Relaxed structures from a DFT study of the MnP-type NiSi(010) / 7 H atoms per nm² / MnP-type NiSi(010) junction

They can include metastable forms and reference structures, such as a clean host or a free molecule. Learned potentials proposed many of the starting structures, and made any amorphous part.

One of the parted halves (2 H, 28 Ni and 28 Si atoms), relaxed in r2SCAN with the first 24 atoms held:
58
Lattice="7.5598 0 0 0.6486 7.5319 0 0 0 35" pbc="T T F"
Ni 0.038 0.037 24.865
Si 4.161 1.539 24.865
Si 1.065 2.166 24.865
Ni 6.371 2.38 24.865
Ni 4.142 3.803 24.865
Si 0.706 5.305 24.865
Si 5.169 5.932 24.865
Ni 2.916 6.146 24.865
Si 1.617 0.192 26.537
Si 6.081 0.82 26.537
Ni 2.645 2.322 26.537
Ni 0.415 3.745 26.537
Si 5.721 3.958 26.537
Si 2.625 4.585 26.537
Ni 6.749 6.088 26.537
Ni 4.519 7.511 26.537
Ni 0.038 0.037 28.209
Si 4.161 1.539 28.209
Si 1.065 2.166 28.209
Ni 6.371 2.38 28.209
Ni 4.142 3.803 28.209
Si 0.706 5.305 28.209
Si 5.169 5.932 28.209
Ni 2.916 6.146 28.209
H 3.817 1.092 16.806
H 5.705 6.178 16.843
Si 4.186 1.601 18.163
Si 5.129 5.892 18.192
Si 0.972 2.111 18.312
Si 0.79 5.343 18.333
Ni 0.036 0.053 18.413
Ni 6.325 2.436 18.434
Ni 4.123 3.857 18.437
Ni 2.885 6.126 18.44
Si 6.033 0.788 19.84
Ni 2.647 2.292 19.833
Ni 4.548 7.502 19.815
Si 1.661 0.203 19.888
Ni 0.414 3.747 19.937
Si 5.744 4.023 19.884
Si 2.599 4.539 19.924
Ni 6.746 6.082 19.894
Si 4.161 1.517 21.511
Si 1.076 2.146 21.518
Ni 6.361 2.369 21.513
Ni 4.145 3.792 21.539
Si 5.164 5.941 21.54
Ni 0.035 0.046 21.558
Si 0.712 5.329 21.55
Ni 2.922 6.153 21.56
Si 1.623 0.196 23.208
Si 6.07 0.829 23.196
Ni 2.65 2.312 23.203
Ni 0.422 3.738 23.179
Si 5.726 3.951 23.196
Si 2.63 4.576 23.202
Ni 6.748 6.088 23.209
Ni 4.525 7.507 23.216

One of the parted halves (3 H, 27 Ni and 27 Si atoms), relaxed in r2SCAN with the first 24 atoms held:
57
Lattice="7.5598 0 0 0.6486 7.5319 0 0 0 35" pbc="T T F"
Si 1.579 0.156 6.5
Si 6.043 0.783 6.5
Ni 2.607 2.285 6.5
Ni 0.377 3.708 6.5
Si 5.684 3.922 6.5
Si 2.587 4.549 6.5
Ni 6.711 6.051 6.5
Ni 4.482 7.474 6.5
Ni 0 0 8.172
Si 4.124 1.502 8.172
Si 1.027 2.13 8.172
Ni 6.333 2.343 8.172
Ni 4.104 3.766 8.172
Si 0.668 5.268 8.172
Si 5.132 5.896 8.172
Ni 2.878 6.109 8.172
Si 1.579 0.156 9.844
Si 6.043 0.783 9.844
Ni 2.607 2.285 9.844
Ni 0.377 3.708 9.844
Si 5.684 3.922 9.844
Si 2.587 4.549 9.844
Ni 6.711 6.051 9.844
Ni 4.482 7.474 9.844
Ni 0.001 0.003 11.517
Si 4.108 1.511 11.512
Si 1.032 2.16 11.525
Ni 6.324 2.361 11.507
Ni 4.099 3.775 11.521
Si 0.674 5.264 11.526
Si 5.142 5.89 11.512
Ni 2.888 6.104 11.473
Si 1.637 0.144 13.103
Si 5.998 0.785 13.135
Ni 2.621 2.274 13.213
Ni 0.407 3.73 13.197
Si 5.68 3.958 13.195
Si 2.595 4.567 13.204
Ni 6.691 6.037 13.188
Ni 4.495 7.455 13.155
Ni 8.194 7.52 14.571
Ni 6.322 2.379 14.724
Si 4.247 1.535 14.822
Si 0.962 2.007 14.785
Ni 4.125 3.799 14.88
Si 0.652 5.33 14.902
Ni 2.851 6.112 14.865
Si 5.163 5.955 14.964
Ni 0.485 3.607 16.203
Ni 3.648 0.014 16.264
Ni 2.628 2.186 16.27
Si 5.928 4.072 16.267
Si 1.409 0.178 16.386
Si 2.569 4.473 16.527
H 3.665 1.282 17.213
H 1.287 7.447 17.634
H 2.934 5.022 17.873

One of the parted halves (1 H, 28 Ni and 28 Si atoms), relaxed in r2SCAN with the first 24 atoms held:
57
Lattice="7.5598 0 0 0.6486 7.5319 0 0 0 35" pbc="T T F"
Ni 0.038 0.037 24.865
Si 4.161 1.539 24.865
Si 1.065 2.166 24.865
Ni 6.371 2.38 24.865
Ni 4.142 3.803 24.865
Si 0.706 5.305 24.865
Si 5.169 5.932 24.865
Ni 2.916 6.146 24.865
Si 1.617 0.192 26.537
Si 6.081 0.82 26.537
Ni 2.645 2.322 26.537
Ni 0.415 3.745 26.537
Si 5.721 3.958 26.537
Si 2.625 4.585 26.537
Ni 6.749 6.088 26.537
Ni 4.519 7.511 26.537
Ni 0.038 0.037 28.209
Si 4.161 1.539 28.209
Si 1.065 2.166 28.209
Ni 6.371 2.38 28.209
Ni 4.142 3.803 28.209
Si 0.706 5.305 28.209
Si 5.169 5.932 28.209
Ni 2.916 6.146 28.209
H 7.968 4.782 16.815
Si 0.749 5.347 18.157
Si 4.233 1.577 18.267
Si 1.027 2.086 18.302
Si 5.085 5.876 18.27
Ni 0.038 0.073 18.402
Ni 6.356 2.362 18.375
Ni 4.113 3.824 18.355
Ni 2.878 6.191 18.412
Si 2.592 4.563 19.849
Ni 6.748 6.057 19.806
Si 1.644 0.216 19.905
Si 6.065 0.791 19.892
Ni 2.653 2.321 19.909
Ni 0.426 3.752 19.861
Si 5.741 3.943 19.856
Ni 4.533 7.521 19.9
Si 4.182 1.548 21.544
Si 1.053 2.173 21.533
Si 0.704 5.301 21.521
Si 5.187 5.916 21.501
Ni 2.916 6.136 21.528
Ni 0.035 0.028 21.554
Ni 6.37 2.388 21.568
Ni 4.147 3.807 21.559
Si 1.626 0.187 23.202
Si 6.077 0.811 23.207
Ni 2.645 2.317 23.196
Ni 0.421 3.742 23.207
Si 5.727 3.969 23.211
Si 2.616 4.587 23.198
Ni 6.753 6.079 23.202
Ni 4.529 7.499 23.19

One of the parted halves (2 H, 27 Ni and 27 Si atoms), relaxed in r2SCAN with the first 24 atoms held:
56
Lattice="7.5598 0 0 0.6486 7.5319 0 0 0 35" pbc="T T F"
Si 1.579 0.156 6.5
Si 6.043 0.783 6.5
Ni 2.607 2.285 6.5
Ni 0.377 3.708 6.5
Si 5.684 3.922 6.5
Si 2.587 4.549 6.5
Ni 6.711 6.051 6.5
Ni 4.482 7.474 6.5
Ni 0 0 8.172
Si 4.124 1.502 8.172
Si 1.027 2.13 8.172
Ni 6.333 2.343 8.172
Ni 4.104 3.766 8.172
Si 0.668 5.268 8.172
Si 5.132 5.896 8.172
Ni 2.878 6.109 8.172
Si 1.579 0.156 9.844
Si 6.043 0.783 9.844
Ni 2.607 2.285 9.844
Ni 0.377 3.708 9.844
Si 5.684 3.922 9.844
Si 2.587 4.549 9.844
Ni 6.711 6.051 9.844
Ni 4.482 7.474 9.844
Si 4.126 1.513 11.5
Si 1.006 2.127 11.488
Ni 6.319 2.355 11.508
Ni 4.103 3.785 11.533
Si 0.678 5.272 11.517
Si 5.149 5.886 11.507
Ni 2.887 6.101 11.506
Ni 8.206 7.53 11.512
Si 1.626 0.139 13.142
Ni 2.583 2.294 13.129
Ni 4.496 7.441 13.14
Si 6.066 0.78 13.173
Ni 0.39 3.708 13.151
Si 5.689 3.964 13.209
Si 2.571 4.578 13.237
Ni 6.712 6.056 13.206
Si 4.167 1.574 14.627
Ni 0.707 7.521 14.679
Si 1.015 2.073 14.85
Ni 6.318 2.385 14.752
Ni 4.124 3.863 14.858
Si 0.55 5.275 14.89
Si 5.147 5.929 14.903
Ni 2.85 6.097 14.967
Ni 3.921 0.094 16.279
Ni 2.792 2.257 16.337
Ni 7.859 3.58 16.293
H 5.788 6.597 16.291
Si 2.361 4.416 16.396
Si 1.64 0.262 16.454
Si 5.12 2.2 16.726
H 0.791 0.06 17.667

One of the parted halves (2 H, 28 Ni and 28 Si atoms), relaxed in r2SCAN with the first 24 atoms held:
58
Lattice="7.5598 0 0 0.6486 7.5319 0 0 0 35" pbc="T T F"
Ni 0.038 0.037 24.865
Si 4.161 1.539 24.865
Si 1.065 2.166 24.865
Ni 6.371 2.38 24.865
Ni 4.142 3.803 24.865
Si 0.706 5.305 24.865
Si 5.169 5.932 24.865
Ni 2.916 6.146 24.865
Si 1.617 0.192 26.537
Si 6.081 0.82 26.537
Ni 2.645 2.322 26.537
Ni 0.415 3.745 26.537
Si 5.721 3.958 26.537
Si 2.625 4.585 26.537
Ni 6.749 6.088 26.537
Ni 4.519 7.511 26.537
Ni 0.038 0.037 28.209
Si 4.161 1.539 28.209
Si 1.065 2.166 28.209
Ni 6.371 2.38 28.209
Ni 4.142 3.803 28.209
Si 0.706 5.305 28.209
Si 5.169 5.932 28.209
Ni 2.916 6.146 28.209
H 3.817 1.089 16.806
H 5.702 6.181 16.844
Si 4.182 1.599 18.163
Si 5.126 5.891 18.193
Si 0.969 2.11 18.311
Si 0.786 5.341 18.334
Ni 0.033 0.052 18.412
Ni 6.322 2.433 18.436
Ni 4.12 3.856 18.435
Ni 2.881 6.125 18.441
Si 6.03 0.786 19.841
Ni 2.645 2.291 19.833
Ni 4.545 7.5 19.815
Si 1.658 0.203 19.887
Ni 0.411 3.745 19.937
Si 5.74 4.022 19.883
Si 2.597 4.537 19.924
Ni 6.743 6.08 19.894
Si 4.16 1.516 21.511
Si 1.074 2.146 21.519
Ni 6.359 2.369 21.512
Ni 4.144 3.792 21.541
Si 0.71 5.328 21.55
Si 5.163 5.94 21.541
Ni 0.033 0.046 21.558
Ni 2.92 6.153 21.559
Si 1.623 0.196 23.207
Si 6.069 0.829 23.196
Ni 2.65 2.313 23.203
Ni 0.422 3.738 23.179
Si 5.726 3.951 23.197
Si 2.629 4.577 23.202
Ni 6.748 6.089 23.209
Ni 4.524 7.507 23.216

One of the parted halves (27 Ni and 27 Si atoms), relaxed in r2SCAN with the first 24 atoms held:
54
Lattice="7.5598 0 0 0.6486 7.5319 0 0 0 35" pbc="T T F"
Si 1.579 0.156 6.5
Si 6.043 0.783 6.5
Ni 2.607 2.285 6.5
Ni 0.377 3.708 6.5
Si 5.684 3.922 6.5
Si 2.587 4.549 6.5
Ni 6.711 6.051 6.5
Ni 4.482 7.474 6.5
Ni 0 0 8.172
Si 4.124 1.502 8.172
Si 1.027 2.13 8.172
Ni 6.333 2.343 8.172
Ni 4.104 3.766 8.172
Si 0.668 5.268 8.172
Si 5.132 5.896 8.172
Ni 2.878 6.109 8.172
Si 1.579 0.156 9.844
Si 6.043 0.783 9.844
Ni 2.607 2.285 9.844
Ni 0.377 3.708 9.844
Si 5.684 3.922 9.844
Si 2.587 4.549 9.844
Ni 6.711 6.051 9.844
Ni 4.482 7.474 9.844
Si 4.133 1.511 11.492
Si 0.99 2.12 11.489
Ni 6.311 2.358 11.528
Ni 4.103 3.783 11.516
Si 0.688 5.267 11.512
Si 5.141 5.877 11.491
Ni 2.879 6.102 11.514
Ni 8.206 7.526 11.508
Ni 2.587 2.289 13.087
Ni 4.49 7.43 13.105
Si 1.609 0.131 13.179
Si 6.059 0.762 13.171
Ni 0.389 3.724 13.164
Si 5.672 3.992 13.218
Si 2.593 4.562 13.234
Ni 6.72 6.057 13.167
Si 4.141 1.532 14.636
Ni 6.305 2.374 14.717
Ni 0.042 0.005 14.758
Si 1.024 2.119 14.822
Ni 4.136 3.84 14.878
Si 0.495 5.299 14.917
Ni 2.895 6.074 14.936
Si 5.244 5.916 14.985
Ni 3.945 0.084 16.293
Ni 7.788 3.584 16.284
Si 1.699 0.292 16.372
Ni 2.787 2.269 16.368
Si 2.308 4.411 16.369
Si 5.139 2.221 16.697

One of the parted halves (4 H, 28 Ni and 28 Si atoms), relaxed in r2SCAN with the first 24 atoms held:
60
Lattice="7.5598 0 0 0.6486 7.5319 0 0 0 35" pbc="T T F"
Ni 0.038 0.037 24.865
Si 4.161 1.539 24.865
Si 1.065 2.166 24.865
Ni 6.371 2.38 24.865
Ni 4.142 3.803 24.865
Si 0.706 5.305 24.865
Si 5.169 5.932 24.865
Ni 2.916 6.146 24.865
Si 1.617 0.192 26.537
Si 6.081 0.82 26.537
Ni 2.645 2.322 26.537
Ni 0.415 3.745 26.537
Si 5.721 3.958 26.537
Si 2.625 4.585 26.537
Ni 6.749 6.088 26.537
Ni 4.519 7.511 26.537
Ni 0.038 0.037 28.209
Si 4.161 1.539 28.209
Si 1.065 2.166 28.209
Ni 6.371 2.38 28.209
Ni 4.142 3.803 28.209
Si 0.706 5.305 28.209
Si 5.169 5.932 28.209
Ni 2.916 6.146 28.209
H 1.57 2.43 16.82
H 7.933 4.835 16.817
H 3.845 1.028 16.884
H 6.647 1.101 17.408
Si 4.185 1.588 18.227
Si 1.072 2.165 18.198
Si 0.724 5.388 18.161
Ni 7.546 0.126 18.416
Ni 6.356 2.306 18.413
Si 5.067 5.867 18.362
Ni 4.134 3.835 18.45
Ni 2.858 6.193 18.463
Ni 0.431 3.723 19.811
Ni 6.765 6.061 19.848
Si 1.657 0.279 19.869
Ni 2.664 2.314 19.859
Si 5.777 3.955 19.883
Si 2.548 4.547 19.856
Ni 4.53 7.524 19.907
Si 6.011 0.775 19.96
Ni 0.052 0.031 21.509
Si 1.082 2.181 21.535
Ni 4.142 3.809 21.526
Si 0.703 5.28 21.517
Si 5.17 5.921 21.517
Ni 2.902 6.142 21.503
Si 4.153 1.558 21.562
Ni 6.381 2.384 21.554
Si 1.617 0.185 23.193
Si 6.092 0.81 23.194
Ni 2.647 2.324 23.222
Ni 0.418 3.742 23.216
Si 5.719 3.958 23.199
Si 2.625 4.593 23.185
Ni 6.752 6.079 23.191
Ni 4.523 7.502 23.2

One of the parted halves (1 H, 27 Ni and 27 Si atoms), relaxed in r2SCAN with the first 24 atoms held:
55
Lattice="7.5598 0 0 0.6486 7.5319 0 0 0 35" pbc="T T F"
Si 1.579 0.156 6.5
Si 6.043 0.783 6.5
Ni 2.607 2.285 6.5
Ni 0.377 3.708 6.5
Si 5.684 3.922 6.5
Si 2.587 4.549 6.5
Ni 6.711 6.051 6.5
Ni 4.482 7.474 6.5
Ni 0 0 8.172
Si 4.124 1.502 8.172
Si 1.027 2.13 8.172
Ni 6.333 2.343 8.172
Ni 4.104 3.766 8.172
Si 0.668 5.268 8.172
Si 5.132 5.896 8.172
Ni 2.878 6.109 8.172
Si 1.579 0.156 9.844
Si 6.043 0.783 9.844
Ni 2.607 2.285 9.844
Ni 0.377 3.708 9.844
Si 5.684 3.922 9.844
Si 2.587 4.549 9.844
Ni 6.711 6.051 9.844
Ni 4.482 7.474 9.844
Si 4.121 1.516 11.5
Si 1.001 2.128 11.497
Ni 6.315 2.361 11.517
Ni 4.097 3.782 11.533
Si 0.693 5.26 11.516
Si 5.139 5.878 11.494
Ni 2.882 6.099 11.509
Ni 0.651 7.525 11.5
Ni 2.576 2.282 13.141
Ni 6.724 6.059 13.148
Ni 4.488 7.432 13.113
Si 1.611 0.124 13.161
Si 6.057 0.773 13.151
Ni 0.397 3.719 13.171
Si 5.681 3.993 13.221
Si 2.6 4.57 13.255
Si 4.167 1.54 14.628
Ni 6.314 2.38 14.726
Ni 0.673 7.53 14.703
Si 1.013 2.071 14.866
Ni 4.151 3.854 14.893
Si 0.519 5.299 14.894
Si 5.254 5.93 14.975
Ni 2.884 6.095 14.972
Ni 3.937 0.089 16.272
Ni 2.787 2.263 16.335
Ni 7.82 3.601 16.274
Si 2.338 4.417 16.37
Si 1.664 0.252 16.466
Si 5.139 2.181 16.705
H 0.778 0.038 17.651

One of the parted halves (3 H, 28 Ni and 28 Si atoms), relaxed in r2SCAN with the first 24 atoms held:
59
Lattice="7.5598 0 0 0.6486 7.5319 0 0 0 35" pbc="T T F"
Ni 0.038 0.037 24.865
Si 4.161 1.539 24.865
Si 1.065 2.166 24.865
Ni 6.371 2.38 24.865
Ni 4.142 3.803 24.865
Si 0.706 5.305 24.865
Si 5.169 5.932 24.865
Ni 2.916 6.146 24.865
Si 1.617 0.192 26.537
Si 6.081 0.82 26.537
Ni 2.645 2.322 26.537
Ni 0.415 3.745 26.537
Si 5.721 3.958 26.537
Si 2.625 4.585 26.537
Ni 6.749 6.088 26.537
Ni 4.519 7.511 26.537
Ni 0.038 0.037 28.209
Si 4.161 1.539 28.209
Si 1.065 2.166 28.209
Ni 6.371 2.38 28.209
Ni 4.142 3.803 28.209
Si 0.706 5.305 28.209
Si 5.169 5.932 28.209
Ni 2.916 6.146 28.209
H 1.626 2.394 16.844
H 7.925 4.818 16.794
H 6.692 1.057 17.367
Si 0.713 5.388 18.13
Si 1.084 2.146 18.209
Si 4.203 1.594 18.344
Si 5.06 5.865 18.304
Ni 7.56 0.116 18.402
Ni 6.359 2.284 18.359
Ni 4.117 3.818 18.394
Ni 2.851 6.222 18.419
Ni 0.427 3.73 19.791
Si 2.567 4.569 19.828
Ni 6.745 6.051 19.819
Si 1.649 0.277 19.881
Ni 2.648 2.341 19.924
Si 5.756 3.934 19.852
Ni 4.525 7.508 19.911
Si 6.04 0.776 19.96
Ni 0.046 0.025 21.517
Ni 4.144 3.814 21.543
Si 0.696 5.277 21.502
Si 5.179 5.908 21.511
Ni 2.904 6.134 21.501
Si 4.162 1.558 21.556
Si 1.055 2.187 21.55
Ni 6.375 2.391 21.575
Si 1.62 0.183 23.192
Si 6.089 0.806 23.201
Ni 2.645 2.323 23.21
Ni 0.417 3.746 23.218
Si 5.721 3.967 23.206
Si 2.617 4.595 23.189
Ni 6.755 6.078 23.195
Ni 4.525 7.5 23.189
